Relaxed structures from a DFT study of CCH2CHC adsorbed on Rh(211)

They can include metastable forms and reference structures, such as a clean host or a free molecule. Learned potentials proposed many of the starting structures, and made any amorphous part.

A slab (C4H3Rh72), relaxed in rev-vdW-DF2 with the first 36 atoms held:
79
Lattice="10.4379 0 0 -2.0876 10.227 0 0 0 25" pbc="T T F"
Rh 9.394 0.852 6
Rh 7.307 2.557 6
Rh 5.219 4.261 6
Rh 3.131 5.966 6
Rh 1.044 7.67 6
Rh -1.044 9.375 6
Rh 3.479 0 6.778
Rh 1.392 1.704 6.778
Rh -0.696 3.409 6.778
Rh 7.654 5.114 6.778
Rh 5.567 6.818 6.778
Rh 3.479 8.523 6.778
Rh 5.915 0.852 7.556
Rh 3.827 2.557 7.556
Rh 1.74 4.261 7.556
Rh -0.348 5.966 7.556
Rh 8.002 7.67 7.556
Rh 5.915 9.375 7.556
Rh 0 0 8.334
Rh 8.35 1.704 8.334
Rh 6.263 3.409 8.334
Rh 4.175 5.114 8.334
Rh 2.088 6.818 8.334
Rh 0 8.523 8.334
Rh 2.436 0.852 9.112
Rh 0.348 2.557 9.112
Rh 8.698 4.261 9.112
Rh 6.611 5.966 9.112
Rh 4.523 7.67 9.112
Rh 2.436 9.375 9.112
Rh 6.959 0 9.89
Rh 4.871 1.704 9.89
Rh 2.783 3.409 9.89
Rh 0.696 5.114 9.89
Rh -1.392 6.818 9.89
Rh 6.959 8.523 9.89
Rh 5.207 4.251 10.648
Rh 3.111 5.953 10.646
Rh 1.033 7.663 10.646
Rh -1.05 9.375 10.649
Rh 9.379 0.841 10.669
Rh 7.306 2.541 10.655
Rh 1.372 1.681 11.405
Rh 9.702 3.37 11.427
Rh 7.645 5.097 11.382
Rh 5.544 6.785 11.386
Rh 3.46 8.498 11.404
Rh 1.377 10.208 11.398
Rh 5.913 0.85 12.165
Rh 3.837 2.554 12.191
Rh 1.726 4.25 12.177
Rh -0.357 5.976 12.171
Rh 8.019 7.675 12.166
Rh 5.914 9.354 12.166
Rh 10.422 0.011 13.038
Rh 6.244 3.428 13.036
Rh 4.129 5.086 13
Rh 2.066 6.82 13.03
Rh -0.005 8.547 13.043
Rh 8.317 1.714 13.275
Rh 2.454 0.851 13.707
Rh 0.359 2.543 13.723
Rh 4.476 7.568 13.688
Rh 2.407 9.334 13.694
Rh 8.748 4.3 13.79
Rh 6.581 6.049 13.759
Rh 2.753 3.362 14.424
Rh 0.693 5.09 14.423
Rh -1.37 6.868 14.428
Rh 6.917 8.491 14.416
Rh 4.825 10.042 14.434
Rh 4.898 1.69 14.505
C 6.981 4.39 14.658
C 7.096 1.678 14.865
C 6.444 2.381 15.903
C 6.627 3.879 16.019
H 5.701 4.363 16.378
H 7.428 4.12 16.746
H 6.245 1.838 16.838

A slab (C4H3Rh72), relaxed in rev-vdW-DF2 with the first 36 atoms held:
79
Lattice="10.4379 0 0 -2.0876 10.227 0 0 0 25" pbc="T T F"
Rh 9.394 0.852 6
Rh 7.307 2.557 6
Rh 5.219 4.261 6
Rh 3.131 5.966 6
Rh 1.044 7.67 6
Rh -1.044 9.375 6
Rh 3.479 0 6.778
Rh 1.392 1.704 6.778
Rh -0.696 3.409 6.778
Rh 7.654 5.114 6.778
Rh 5.567 6.818 6.778
Rh 3.479 8.523 6.778
Rh 5.915 0.852 7.556
Rh 3.827 2.557 7.556
Rh 1.74 4.261 7.556
Rh -0.348 5.966 7.556
Rh 8.002 7.67 7.556
Rh 5.915 9.375 7.556
Rh 0 0 8.334
Rh 8.35 1.704 8.334
Rh 6.263 3.409 8.334
Rh 4.175 5.114 8.334
Rh 2.088 6.818 8.334
Rh 0 8.523 8.334
Rh 2.436 0.852 9.112
Rh 0.348 2.557 9.112
Rh 8.698 4.261 9.112
Rh 6.611 5.966 9.112
Rh 4.523 7.67 9.112
Rh 2.436 9.375 9.112
Rh 6.959 0 9.89
Rh 4.871 1.704 9.89
Rh 2.783 3.409 9.89
Rh 0.696 5.114 9.89
Rh -1.392 6.818 9.89
Rh 6.959 8.523 9.89
Rh 9.387 0.845 10.643
Rh 7.3 2.553 10.644
Rh 5.208 4.253 10.648
Rh -1.056 9.358 10.649
Rh 3.122 5.96 10.666
Rh 1.041 7.65 10.669
Rh 1.37 1.674 11.4
Rh 9.722 3.387 11.395
Rh 7.631 5.091 11.398
Rh 5.529 6.793 11.436
Rh 3.46 8.506 11.398
Rh 1.367 10.194 11.385
Rh 5.922 0.857 12.165
Rh 3.821 2.546 12.16
Rh 1.726 4.251 12.153
Rh -0.342 5.955 12.191
Rh 8.001 7.657 12.174
Rh 5.916 9.372 12.176
Rh 10.426 0.003 13.035
Rh 8.347 1.712 13.023
Rh 6.243 3.416 13.032
Rh -0.03 8.501 13.009
Rh 4.162 5.116 13.113
Rh 2.1 6.812 13.223
Rh 2.392 0.793 13.688
Rh 0.318 2.519 13.687
Rh 8.664 4.231 13.687
Rh 6.635 5.945 13.718
Rh 4.622 7.709 13.814
Rh 2.406 9.507 13.771
Rh 6.983 0.055 14.415
Rh 4.82 1.723 14.413
Rh 2.737 3.327 14.415
Rh 9.028 6.743 14.421
Rh 7.006 8.507 14.428
Rh 0.665 5.02 14.459
C 2.752 5.309 14.695
C 2.802 7.911 14.732
C 3.558 7.348 15.772
C 3.294 5.885 15.995
H 4.207 5.345 16.305
H 3.942 7.961 16.594
H 2.551 5.761 16.811

A slab (C4H3Rh72), relaxed in rev-vdW-DF2 with the first 36 atoms held:
79
Lattice="10.4379 0 0 -2.0876 10.227 0 0 0 25" pbc="T T F"
Rh 9.394 0.852 6
Rh 7.307 2.557 6
Rh 5.219 4.261 6
Rh 3.131 5.966 6
Rh 1.044 7.67 6
Rh -1.044 9.375 6
Rh 3.479 0 6.778
Rh 1.392 1.704 6.778
Rh -0.696 3.409 6.778
Rh 7.654 5.114 6.778
Rh 5.567 6.818 6.778
Rh 3.479 8.523 6.778
Rh 5.915 0.852 7.556
Rh 3.827 2.557 7.556
Rh 1.74 4.261 7.556
Rh -0.348 5.966 7.556
Rh 8.002 7.67 7.556
Rh 5.915 9.375 7.556
Rh 0 0 8.334
Rh 8.35 1.704 8.334
Rh 6.263 3.409 8.334
Rh 4.175 5.114 8.334
Rh 2.088 6.818 8.334
Rh 0 8.523 8.334
Rh 2.436 0.852 9.112
Rh 0.348 2.557 9.112
Rh 8.698 4.261 9.112
Rh 6.611 5.966 9.112
Rh 4.523 7.67 9.112
Rh 2.436 9.375 9.112
Rh 6.959 0 9.89
Rh 4.871 1.704 9.89
Rh 2.783 3.409 9.89
Rh 0.696 5.114 9.89
Rh -1.392 6.818 9.89
Rh 6.959 8.523 9.89
Rh 9.392 0.833 10.634
Rh 1.044 7.675 10.635
Rh 7.29 2.544 10.658
Rh 5.208 4.243 10.657
Rh 3.119 5.947 10.653
Rh -1.061 9.366 10.663
Rh 1.366 1.677 11.403
Rh 9.72 3.388 11.396
Rh 7.639 5.088 11.404
Rh 5.548 6.784 11.398
Rh 3.461 8.495 11.401
Rh 1.371 10.206 11.395
Rh 5.906 9.365 12.146
Rh 5.887 0.835 12.18
Rh 3.845 2.555 12.187
Rh 1.741 4.261 12.172
Rh -0.331 5.988 12.155
Rh 7.995 7.666 12.18
Rh 4.193 5.102 13.032
Rh 2.082 6.814 13.029
Rh -0.032 8.524 13.022
Rh -0.009 0.054 13.144
Rh 8.353 1.685 13.084
Rh 6.259 3.363 13.22
Rh 2.427 0.835 13.698
Rh 0.42 2.603 13.72
Rh 6.575 5.969 13.702
Rh 4.5 7.622 13.695
Rh 2.388 9.331 13.69
Rh 8.711 4.301 13.781
Rh 4.766 1.585 14.449
Rh 2.787 3.382 14.418
Rh 0.68 5.104 14.411
Rh 8.993 6.787 14.41
Rh 6.939 8.502 14.428
Rh 4.765 10.098 14.474
C 8.924 0.357 14.639
C 7.672 2.856 14.563
C 8.265 0.824 15.823
C 7.838 2.281 15.947
H 6.906 2.37 16.535
H 8.613 2.861 16.492
H 8.383 0.273 16.767

A slab (C4H3Rh72), relaxed in rev-vdW-DF2 with the first 36 atoms held:
79
Lattice="10.4379 0 0 -2.0876 10.227 0 0 0 25" pbc="T T F"
Rh 9.394 0.852 6
Rh 7.307 2.557 6
Rh 5.219 4.261 6
Rh 3.131 5.966 6
Rh 1.044 7.67 6
Rh -1.044 9.375 6
Rh 3.479 0 6.778
Rh 1.392 1.704 6.778
Rh -0.696 3.409 6.778
Rh 7.654 5.114 6.778
Rh 5.567 6.818 6.778
Rh 3.479 8.523 6.778
Rh 5.915 0.852 7.556
Rh 3.827 2.557 7.556
Rh 1.74 4.261 7.556
Rh -0.348 5.966 7.556
Rh 8.002 7.67 7.556
Rh 5.915 9.375 7.556
Rh 0 0 8.334
Rh 8.35 1.704 8.334
Rh 6.263 3.409 8.334
Rh 4.175 5.114 8.334
Rh 2.088 6.818 8.334
Rh 0 8.523 8.334
Rh 2.436 0.852 9.112
Rh 0.348 2.557 9.112
Rh 8.698 4.261 9.112
Rh 6.611 5.966 9.112
Rh 4.523 7.67 9.112
Rh 2.436 9.375 9.112
Rh 6.959 0 9.89
Rh 4.871 1.704 9.89
Rh 2.783 3.409 9.89
Rh 0.696 5.114 9.89
Rh -1.392 6.818 9.89
Rh 6.959 8.523 9.89
Rh 9.378 0.844 10.649
Rh 7.292 2.546 10.649
Rh 5.213 4.255 10.65
Rh 3.126 5.957 10.65
Rh 1.035 7.652 10.652
Rh -1.051 9.363 10.653
Rh 1.375 1.691 11.397
Rh 9.723 3.379 11.408
Rh 7.641 5.095 11.409
Rh 5.554 6.801 11.402
Rh 3.461 8.499 11.404
Rh 1.365 10.207 11.407
Rh 5.906 0.853 12.175
Rh 3.815 2.566 12.172
Rh 1.746 4.259 12.179
Rh -0.355 5.964 12.19
Rh 8.004 7.675 12.193
Rh 5.918 9.371 12.195
Rh 8.308 1.699 13.007
Rh 6.258 3.413 13.047
Rh 4.181 5.121 13.048
Rh 2.085 6.806 13.034
Rh 0.023 8.492 12.996
Rh 8.321 10.203 13.051
Rh 8.686 4.24 13.697
Rh 6.591 5.936 13.701
Rh 4.52 7.662 13.699
Rh 2.424 9.366 13.703
Rh 2.462 0.838 13.796
Rh 0.324 2.577 13.798
Rh 4.842 1.671 14.416
Rh 2.797 3.431 14.432
Rh 0.662 5.079 14.428
Rh 4.809 10.2 14.423
Rh -1.355 6.781 14.504
Rh 6.865 8.565 14.534
C 0.696 0.841 14.688
C 8.502 8.143 15.594
C 0.348 0.454 16.098
C 8.076 9.292 16.25
H 10.061 1.191 16.489
H 1.249 0.525 16.738
H 7.553 9.15 17.206

A slab (C4H3Rh72), relaxed in rev-vdW-DF2 with the first 36 atoms held:
79
Lattice="10.4379 0 0 -2.0876 10.227 0 0 0 25" pbc="T T F"
Rh 9.394 0.852 6
Rh 7.307 2.557 6
Rh 5.219 4.261 6
Rh 3.131 5.966 6
Rh 1.044 7.67 6
Rh -1.044 9.375 6
Rh 3.479 0 6.778
Rh 1.392 1.704 6.778
Rh -0.696 3.409 6.778
Rh 7.654 5.114 6.778
Rh 5.567 6.818 6.778
Rh 3.479 8.523 6.778
Rh 5.915 0.852 7.556
Rh 3.827 2.557 7.556
Rh 1.74 4.261 7.556
Rh -0.348 5.966 7.556
Rh 8.002 7.67 7.556
Rh 5.915 9.375 7.556
Rh 0 0 8.334
Rh 8.35 1.704 8.334
Rh 6.263 3.409 8.334
Rh 4.175 5.114 8.334
Rh 2.088 6.818 8.334
Rh 0 8.523 8.334
Rh 2.436 0.852 9.112
Rh 0.348 2.557 9.112
Rh 8.698 4.261 9.112
Rh 6.611 5.966 9.112
Rh 4.523 7.67 9.112
Rh 2.436 9.375 9.112
Rh 6.959 0 9.89
Rh 4.871 1.704 9.89
Rh 2.783 3.409 9.89
Rh 0.696 5.114 9.89
Rh -1.392 6.818 9.89
Rh 6.959 8.523 9.89
Rh 9.381 0.837 10.65
Rh 7.295 2.546 10.658
Rh 5.218 4.255 10.654
Rh 3.123 5.947 10.653
Rh 1.029 7.661 10.67
Rh -1.046 9.36 10.675
Rh 1.369 1.683 11.39
Rh 9.724 3.38 11.396
Rh 7.643 5.094 11.391
Rh 5.551 6.795 11.394
Rh 3.453 8.489 11.382
Rh 1.384 10.215 11.385
Rh 5.903 0.863 12.19
Rh 3.835 2.566 12.18
Rh 1.736 4.243 12.17
Rh -0.349 5.974 12.193
Rh 8.015 7.663 12.189
Rh 5.914 9.367 12.177
Rh 10.406 0.011 13.027
Rh 8.336 1.7 13.037
Rh 6.255 3.4 13.043
Rh 4.178 5.102 13.041
Rh 2.102 6.777 13.013
Rh -0.004 8.492 13.233
Rh 2.389 0.857 13.746
Rh 0.303 2.558 13.691
Rh 8.679 4.245 13.694
Rh 6.6 5.941 13.694
Rh 4.53 7.641 13.697
Rh 2.519 9.348 13.744
Rh 0.648 5.064 14.424
Rh 6.934 8.462 14.419
Rh 4.897 10.154 14.428
Rh 4.932 1.656 14.529
Rh 2.729 3.449 14.51
Rh 8.972 6.725 14.456
C 0.836 9.444 14.76
C 3.103 1.755 15.398
C 1.026 9.669 16.244
C 3.608 0.887 16.367
H 1.732 8.942 16.681
H 0.062 9.562 16.781
H 4.026 1.232 17.319
